Relaxed structures: Fm-3m TbTe(100) on Fm-3m Cu(111)

3 cells of TbTe(100) on 10 of Cu(111), with [011] along [1-21]; the film is strained by +0.6% and −3.2% in the plane and +0.5% along its normal. The learned potential PET-MAD placed the film on the substrate, for up to three pairs of terminations. DFT then relaxed up to 6 Å on each side of the interface, with the rest of the substrate held and the rest of the film rigid, and the same atoms of each slab alone.

The interface (60 Cu, 12 Tb and 12 Te atoms), relaxed in r2SCAN+rVV10:
84
Lattice="0 4.3716 0 -12.6197 0 0 0 0 35.84" pbc="T T F"
Cu -11.357 0.724 6.695
Cu -8.833 0.724 6.695
Cu -6.309 0.724 6.695
Cu -3.785 0.724 6.695
Cu -1.261 0.724 6.695
Cu -10.095 2.909 6.695
Cu -7.571 2.909 6.695
Cu -5.047 2.909 6.695
Cu -2.523 2.909 6.695
Cu 0.001 2.909 6.695
Cu -10.096 1.452 8.722
Cu -7.572 1.452 8.722
Cu -5.048 1.452 8.722
Cu -2.524 1.452 8.722
Cu 0 1.452 8.722
Cu -11.358 3.638 8.722
Cu -8.834 3.638 8.722
Cu -6.31 3.638 8.722
Cu -3.786 3.638 8.722
Cu -1.262 3.638 8.722
Cu -12.615 0.002 10.755
Cu -10.091 0.002 10.755
Cu -7.567 0.002 10.755
Cu -5.043 0.002 10.755
Cu -2.519 0.002 10.755
Cu -11.353 2.188 10.755
Cu -8.829 2.188 10.755
Cu -6.305 2.188 10.755
Cu -3.781 2.188 10.755
Cu -1.257 2.188 10.755
Cu -11.353 0.741 12.792
Cu -8.826 0.733 12.792
Cu -6.308 0.736 12.792
Cu -3.779 0.737 12.793
Cu -1.26 0.733 12.792
Cu -12.616 2.921 12.794
Cu -10.09 2.921 12.794
Cu -7.567 2.924 12.799
Cu -5.043 2.918 12.794
Cu -2.519 2.923 12.799
Cu -5.045 1.438 14.834
Cu -10.071 1.452 14.83
Cu -7.576 1.474 14.829
Cu -2.508 1.473 14.83
Cu -0.016 1.454 14.83
Cu -8.836 3.645 14.833
Cu -6.293 3.648 14.824
Cu -3.792 3.648 14.823
Cu -1.252 3.645 14.834
Cu -11.352 3.651 14.81
Cu -7.569 0.045 16.823
Cu -2.517 0.043 16.828
Cu -11.352 2.168 16.803
Cu -12.612 0.009 16.895
Cu -10.095 0.004 16.905
Cu -8.826 2.233 16.948
Cu -6.304 2.187 16.862
Cu -3.783 2.184 16.854
Cu -1.26 2.237 16.958
Cu -5.043 4.339 16.977
Tb -11.395 3.264 19.296
Tb -7.188 3.295 19.307
Tb -2.979 3.292 19.307
Te -9.292 1.102 20.107
Te -5.083 1.097 20.106
Te -0.876 1.103 20.108
Tb -9.29 1.112 23.135
Tb -5.084 1.105 23.134
Tb -0.877 1.113 23.135
Te -7.187 3.293 23.146
Te -2.981 3.294 23.146
Te -11.394 3.297 23.156
Te -9.289 1.109 26.134
Te -5.083 1.109 26.134
Te -0.876 1.109 26.134
Tb -11.393 3.292 26.709
Tb -7.187 3.292 26.709
Tb -2.98 3.292 26.709
Tb -9.291 1.111 29.102
Tb -5.085 1.111 29.102
Tb -0.878 1.111 29.102
Te -11.394 3.296 29.819
Te -7.188 3.296 29.819
Te -2.981 3.296 29.819

The strained slab of Fm-3m TbTe(100) alone (12 Tb and 12 Te atoms), relaxed in r2SCAN+rVV10:
24
Lattice="0 4.3716 0 -12.6197 0 0 0 0 24" pbc="T T F"
Te -9.292 1.143 6.939
Te -5.085 1.143 6.936
Te -0.879 1.143 6.937
Tb -11.396 3.329 7.691
Tb -7.188 3.329 7.691
Tb -2.983 3.329 7.691
Tb -9.292 1.143 10.063
Tb -5.085 1.143 10.06
Tb -0.879 1.143 10.061
Te -11.396 3.329 10.713
Te -7.188 3.329 10.713
Te -2.982 3.329 10.713
Te -9.293 1.148 13.358
Te -5.086 1.148 13.358
Te -0.879 1.148 13.358
Tb -11.397 3.331 13.934
Tb -7.19 3.331 13.934
Tb -2.984 3.331 13.934
Tb -9.295 1.15 16.326
Tb -5.088 1.15 16.326
Tb -0.882 1.15 16.326
Te -11.397 3.335 17.044
Te -7.191 3.335 17.044
Te -2.984 3.335 17.044
